Relaxed structures: Fm-3m TiN(100) on Pm-3m ScAl3(100)

9 cells of TiN(100) on 5 of ScAl3(100), with [01-1] along [012]; the film is strained by +1.6% and +1.6% in the plane and −0.4% along its normal. The learned potential PET-MAD placed the film on the substrate, for up to three pairs of terminations. DFT then relaxed up to 6 Å on each side of the interface, with the rest of the substrate held and the rest of the film rigid, and the same atoms of each slab alone.

The interface (45 Al, 54 N, 15 Sc and 54 Ti atoms), relaxed in r2SCAN+rVV10:
168
Lattice="4.0794 8.1589 0 -8.1589 4.0794 0 0 0 38.4" pbc="T T F"
Al 0.001 2.037 7.607
Al -6.121 4.082 7.607
Al -2.042 4.082 7.607
Al 2.038 4.082 7.607
Al -4.079 6.117 7.607
Al 0.001 6.117 7.607
Al -2.042 8.161 7.607
Al 2.038 8.161 7.607
Al -4.079 10.196 7.607
Al 0.001 10.196 7.607
Al -2.041 2.041 9.649
Al -6.12 6.12 9.649
Al -2.041 6.12 9.649
Al 2.039 6.12 9.649
Al -2.041 10.2 9.649
Sc -4.081 4.078 9.707
Sc -0.002 4.078 9.707
Sc -4.081 8.158 9.707
Sc -0.002 8.158 9.707
Sc 4.077 8.158 9.707
Al -0.002 2.039 11.737
Al -6.119 4.08 11.737
Al -2.039 4.08 11.737
Al 2.04 4.08 11.737
Al -4.082 6.118 11.737
Al -0.002 6.118 11.737
Al -2.039 8.159 11.737
Al 2.04 8.159 11.737
Al -4.082 10.198 11.737
Al -0.002 10.198 11.737
Sc 0.005 0.027 13.761
Al -2.024 2.024 13.808
Sc -4.052 4.072 13.761
Al -6.106 6.135 13.807
Al -2.056 6.102 13.809
Al 2.022 6.133 13.809
Sc -0.007 8.13 13.762
Sc -4.108 8.164 13.762
Al -2.041 10.198 13.823
Sc -0.001 4.079 13.866
Al -6.011 4.176 15.773
Al -2.149 8.058 15.776
Al 0.1 10.09 15.776
Al -4.177 10.308 15.773
Al 0.027 2.002 15.925
Al -2.074 4.05 15.925
Al -4.085 6.117 15.92
Al -0.03 6.151 15.927
Al -6.085 8.187 15.928
Al 2.039 8.158 15.92
Al -2.036 10.199 17.289
Sc -4.021 3.522 18.031
Sc -7.587 4.134 18.036
Sc -0.002 4.072 17.958
Sc -0.562 8.102 18.029
Sc -4.132 8.73 18.031
Al -2.441 5.933 18.15
Al -1.847 1.626 18.174
Al -5.704 6.322 18.194
Al 1.843 6.521 18.167
N -1.396 1.338 20.237
N -4.102 2.825 20.231
N -6.924 4.054 20.231
N -0.009 4.069 20.209
N -2.741 5.451 20.227
N -5.438 6.756 20.244
N 1.379 6.8 20.233
N -1.25 8.163 20.229
N -4.072 9.389 20.229
Ti -2.046 10.187 20.261
Ti 0.588 2.042 20.384
Ti -2.035 3.468 20.386
Ti 2.018 4.672 20.38
Ti -4.894 4.771 20.417
Ti -0.612 6.095 20.382
Ti 3.362 7.343 20.412
Ti -3.281 7.434 20.408
Ti 0.702 8.952 20.415
Ti -1.37 1.352 22.405
N 0.661 2.023 22.383
Ti -4.118 2.746 22.38
N -2.053 3.399 22.383
Ti -6.846 4.038 22.378
Ti -0.006 4.069 22.395
N 2.037 4.737 22.381
N -4.789 4.754 22.4
Ti -2.725 5.431 22.404
N -0.678 6.113 22.381
Ti -5.451 6.786 22.399
Ti 1.355 6.781 22.402
N 3.385 7.446 22.398
N -3.386 7.46 22.396
Ti -1.332 8.177 22.376
N 0.678 8.848 22.398
Ti -4.059 9.467 22.375
N -2.049 10.186 22.354
N -1.369 1.355 24.492
Ti 0.667 2.021 24.463
N -4.096 2.712 24.487
Ti -2.054 3.391 24.462
N -6.812 4.059 24.487
N -0.008 4.068 24.491
Ti 2.038 4.744 24.463
Ti -4.772 4.758 24.467
N -2.722 5.428 24.492
Ti -0.686 6.114 24.462
N -5.455 6.787 24.491
N 1.352 6.78 24.491
Ti -3.403 7.456 24.467
Ti 3.381 7.463 24.467
N -1.363 8.155 24.486
Ti 0.683 8.83 24.466
N -4.079 9.502 24.486
Ti -2.048 10.185 24.469
Ti -1.369 1.348 26.579
N 0.673 2.026 26.552
Ti -4.089 2.708 26.579
N -2.047 3.386 26.552
Ti -6.809 4.068 26.579
Ti -0.01 4.068 26.579
N -4.766 4.746 26.552
N 2.033 4.746 26.552
Ti -2.729 5.428 26.579
N -0.687 6.106 26.552
Ti -5.449 6.788 26.579
Ti 1.35 6.788 26.579
N -3.406 7.466 26.552
N 3.393 7.466 26.552
Ti -1.369 8.147 26.579
N 0.673 8.825 26.552
Ti -4.089 9.507 26.579
N -2.047 10.185 26.552
Ti 0.671 2.027 28.649
Ti -2.048 3.386 28.649
Ti -4.768 4.746 28.649
Ti 2.031 4.746 28.649
Ti -0.688 6.106 28.649
Ti -3.408 7.466 28.649
Ti 3.391 7.466 28.649
Ti 0.671 8.826 28.649
Ti -2.048 10.186 28.649
N -1.367 1.346 28.669
N -4.086 2.706 28.669
N -6.806 4.066 28.669
N -0.007 4.066 28.669
N -2.726 5.425 28.669
N -5.446 6.785 28.669
N 1.353 6.785 28.669
N -1.367 8.145 28.669
N -4.086 9.505 28.669
Ti -1.367 1.346 30.635
Ti -4.086 2.706 30.635
Ti -6.806 4.066 30.635
Ti -0.007 4.066 30.635
Ti -2.727 5.426 30.635
Ti -5.446 6.785 30.635
Ti 1.353 6.785 30.635
Ti -1.367 8.145 30.635
Ti -4.086 9.505 30.635
N 0.674 2.028 30.8
N -2.046 3.388 30.8
N -4.765 4.747 30.8
N 2.034 4.747 30.8
N -0.686 6.107 30.8
N -3.406 7.467 30.8
N 3.393 7.467 30.8
N 0.674 8.827 30.8
N -2.046 10.187 30.8

The strained slab of Fm-3m TiN(100) alone (54 N and 54 Ti atoms), relaxed in r2SCAN+rVV10:
108
Lattice="4.0794 8.1589 0 -8.1589 4.0794 0 0 0 24" pbc="T T F"
N -1.352 1.361 6.744
N -4.072 2.72 6.744
N -6.792 4.08 6.744
N 0.008 4.08 6.744
N -2.712 5.44 6.744
N -5.432 6.8 6.744
N 1.367 6.8 6.744
N -1.352 8.16 6.744
N -4.072 9.52 6.744
Ti 0.687 2.04 6.901
Ti -2.032 3.401 6.901
Ti -4.752 4.76 6.901
Ti 2.047 4.76 6.901
Ti -0.672 6.12 6.901
Ti -3.392 7.479 6.901
Ti 3.407 7.48 6.901
Ti 0.688 8.84 6.901
Ti -2.032 10.199 6.901
Ti -1.352 1.361 8.913
N 0.688 2.041 8.853
Ti -4.072 2.72 8.913
N -2.032 3.401 8.853
Ti -6.792 4.08 8.913
Ti 0.008 4.08 8.913
N -4.752 4.76 8.853
N 2.047 4.76 8.853
Ti -2.712 5.44 8.913
N -0.672 6.12 8.853
Ti -5.432 6.801 8.913
Ti 1.367 6.8 8.913
N -3.392 7.48 8.853
N 3.407 7.48 8.853
Ti -1.352 8.16 8.913
N 0.688 8.84 8.853
Ti -4.072 9.52 8.913
N -2.032 10.2 8.853
N -1.352 1.361 10.987
Ti 0.688 2.041 10.95
N -4.072 2.721 10.987
Ti -2.032 3.401 10.95
N -6.791 4.08 10.987
N 0.008 4.08 10.987
Ti -4.752 4.76 10.95
Ti 2.048 4.76 10.95
N -2.712 5.44 10.987
Ti -0.672 6.12 10.95
N -5.432 6.8 10.987
N 1.368 6.8 10.987
Ti -3.392 7.48 10.95
Ti 3.408 7.48 10.95
N -1.352 8.16 10.987
Ti 0.688 8.84 10.95
N -4.072 9.52 10.987
Ti -2.032 10.2 10.95
N 0.689 2.04 13.038
N -2.03 3.399 13.038
N -4.75 4.759 13.038
N 2.049 4.759 13.038
N -0.67 6.119 13.038
N -3.39 7.479 13.038
N 3.409 7.479 13.038
N 0.689 8.839 13.038
N -2.03 10.198 13.038
Ti -1.353 1.361 13.065
Ti -4.073 2.721 13.065
Ti -6.793 4.081 13.065
Ti 0.007 4.081 13.065
Ti -2.713 5.441 13.065
Ti -5.433 6.801 13.065
Ti 1.366 6.801 13.065
Ti -1.353 8.161 13.065
Ti -4.073 9.52 13.065
Ti 0.688 2.04 15.136
Ti -2.032 3.4 15.136
Ti -4.752 4.76 15.136
Ti 2.047 4.76 15.136
Ti -0.672 6.119 15.136
Ti -3.392 7.479 15.136
Ti 3.407 7.479 15.136
Ti 0.688 8.839 15.136
Ti -2.032 10.199 15.136
N -1.35 1.359 15.156
N -4.07 2.719 15.156
N -6.79 4.079 15.156
N 0.01 4.079 15.156
N -2.71 5.439 15.156
N -5.43 6.798 15.156
N 1.369 6.798 15.156
N -1.35 8.158 15.156
N -4.07 9.518 15.156
Ti -1.351 1.359 17.121
Ti -4.07 2.719 17.121
Ti -6.79 4.079 17.121
Ti 0.009 4.079 17.121
Ti -2.71 5.439 17.121
Ti -5.43 6.799 17.121
Ti 1.369 6.799 17.121
Ti -1.351 8.159 17.121
Ti -4.07 9.518 17.121
N 0.69 2.041 17.287
N -2.03 3.401 17.287
N -4.749 4.761 17.287
N 2.05 4.761 17.287
N -0.67 6.12 17.287
N -3.389 7.48 17.287
N 3.41 7.48 17.287
N 0.69 8.84 17.287
N -2.03 10.2 17.287

The interface (45 Al, 54 N, 15 Sc and 54 Ti atoms), relaxed in r2SCAN+rVV10:
168
Lattice="4.0794 8.1589 0 -8.1589 4.0794 0 0 0 38.4" pbc="T T F"
Sc 0 0.003 7.646
Al -2.04 2.045 7.625
Sc -4.08 4.083 7.646
Sc 0 4.083 7.646
Al -6.12 6.124 7.625
Al -2.04 6.124 7.625
Al 2.039 6.124 7.625
Sc -4.08 8.162 7.646
Sc 0 8.162 7.646
Al -2.04 10.204 7.625
Al -4.079 2.043 9.653
Al 0 2.043 9.653
Al -6.117 4.086 9.654
Al -2.038 4.086 9.654
Al 2.042 4.086 9.654
Al -4.079 6.122 9.653
Al 0 6.122 9.653
Al -2.038 8.165 9.654
Al 2.042 8.165 9.654
Al -4.079 10.202 9.653
Sc 0 0.001 11.728
Al -2.039 2.042 11.721
Sc -4.08 4.08 11.728
Sc 0 4.08 11.728
Al -6.118 6.121 11.721
Al -2.039 6.121 11.721
Al 2.041 6.121 11.721
Sc -4.08 8.16 11.728
Sc 0 8.16 11.728
Al -2.039 10.201 11.721
Al 2.017 4.089 13.729
Al -2.02 8.136 13.732
Al -4.072 10.216 13.736
Al -4.056 2.049 13.82
Al -0.017 2.049 13.792
Al -6.096 4.068 13.796
Al -2.074 4.053 13.826
Al -4.083 6.056 13.777
Al -0.022 6.12 13.762
Al 2.062 8.185 13.8
Sc -4.067 8.1 15.626
Al 2.05 6.144 15.742
Al -6.131 6.173 15.725
Al -2.062 10.125 15.734
Sc -8.083 4.105 15.834
Sc -0.055 4.107 15.799
Sc 0.037 8.165 15.796
Al -2.071 6.106 15.874
Al -1.999 2.031 16.037
Sc -4.155 4.011 16.055
Al -6.069 8.201 17.6
Al -4.202 9.982 17.6
Al -2.12 8.172 17.709
Al 0.022 6.202 17.827
Al 0.106 2.485 18.151
Al -6.238 3.222 18.231
Al -2.179 4.334 18.161
Al -5.035 5.821 18.247
Al 2.654 8.276 18.213
Al 0.188 9.811 18.19
N 0.288 2.926 20.191
N -2.38 4.318 20.153
N -5.089 5.691 20.21
N 2.995 8.351 20.197
N 0.283 9.757 20.174
N -2.409 11.17 20.195
Ti -1.749 2.251 20.323
Ti -4.385 3.67 20.32
Ti -7.189 4.991 20.348
Ti -0.331 5.003 20.334
N 1.664 5.647 20.334
Ti -3.012 6.465 20.333
N -1.058 7.063 20.335
Ti 0.912 7.612 20.348
Ti -5.791 7.76 20.342
N -3.791 8.402 20.33
Ti -1.799 9.086 20.325
Ti -4.53 10.365 20.347
N -1.74 2.266 22.336
N -4.449 3.641 22.332
Ti -2.407 4.301 22.344
N -7.173 4.994 22.343
Ti -5.117 5.672 22.342
N -3.086 6.359 22.34
Ti 3.009 8.392 22.344
Ti 0.295 9.767 22.344
Ti -2.407 11.14 22.342
Ti 0.294 2.921 22.35
N -0.375 4.993 22.354
Ti 1.655 5.658 22.413
Ti -1.064 7.045 22.396
N -5.818 7.707 22.364
N 0.976 7.704 22.356
Ti -3.768 8.401 22.406
N -1.738 9.084 22.358
N -4.457 10.433 22.362
Ti -1.742 2.273 24.431
Ti -4.449 3.634 24.429
Ti -7.172 4.993 24.429
Ti -0.38 4.981 24.445
Ti -3.093 6.341 24.443
Ti -5.821 7.704 24.446
Ti 0.983 7.715 24.445
Ti -1.729 9.09 24.447
Ti -4.455 10.437 24.447
N 0.302 2.948 24.456
N -2.414 4.311 24.451
N -5.133 5.672 24.453
N 1.662 5.67 24.481
N -1.057 7.034 24.475
N -3.775 8.393 24.479
N 3.022 8.393 24.454
N 0.305 9.753 24.451
N -2.414 11.114 24.453
N -1.733 2.272 26.524
N -4.453 3.632 26.524
N -7.173 4.992 26.524
N -0.373 4.992 26.524
N -3.093 6.351 26.524
N -5.813 7.711 26.524
N 0.986 7.711 26.524
N -1.733 9.071 26.524
N -4.453 10.431 26.524
Ti 0.303 2.954 26.551
Ti -2.416 4.313 26.551
Ti -5.136 5.673 26.551
Ti 1.663 5.673 26.551
Ti -1.056 7.033 26.551
Ti -3.776 8.393 26.551
Ti 3.023 8.393 26.551
Ti 0.303 9.753 26.551
Ti -2.416 11.113 26.551
Ti -1.735 2.272 28.622
N 0.307 2.951 28.642
Ti -4.455 3.632 28.622
N -2.413 4.311 28.642
Ti -7.174 4.992 28.622
Ti -0.375 4.992 28.622
N -5.133 5.671 28.642
N 1.666 5.671 28.642
Ti -3.095 6.352 28.622
N -1.053 7.031 28.642
Ti -5.814 7.711 28.622
Ti 0.985 7.711 28.622
N -3.773 8.39 28.642
N 3.026 8.39 28.642
Ti -1.735 9.071 28.622
N 0.306 9.75 28.642
Ti -4.455 10.431 28.622
N -2.413 11.11 28.642
Ti 0.306 2.951 30.607
Ti -2.413 4.311 30.607
Ti -5.133 5.671 30.607
Ti 1.666 5.671 30.607
Ti -1.054 7.031 30.607
Ti -3.773 8.391 30.607
Ti 3.026 8.391 30.607
Ti 0.306 9.751 30.607
Ti -2.413 11.11 30.607
N -1.733 2.273 30.773
N -4.452 3.633 30.773
N -7.172 4.993 30.773
N -0.373 4.993 30.773
N -3.092 6.353 30.773
N -5.812 7.713 30.773
N 0.987 7.713 30.773
N -1.733 9.072 30.773
N -4.452 10.432 30.773
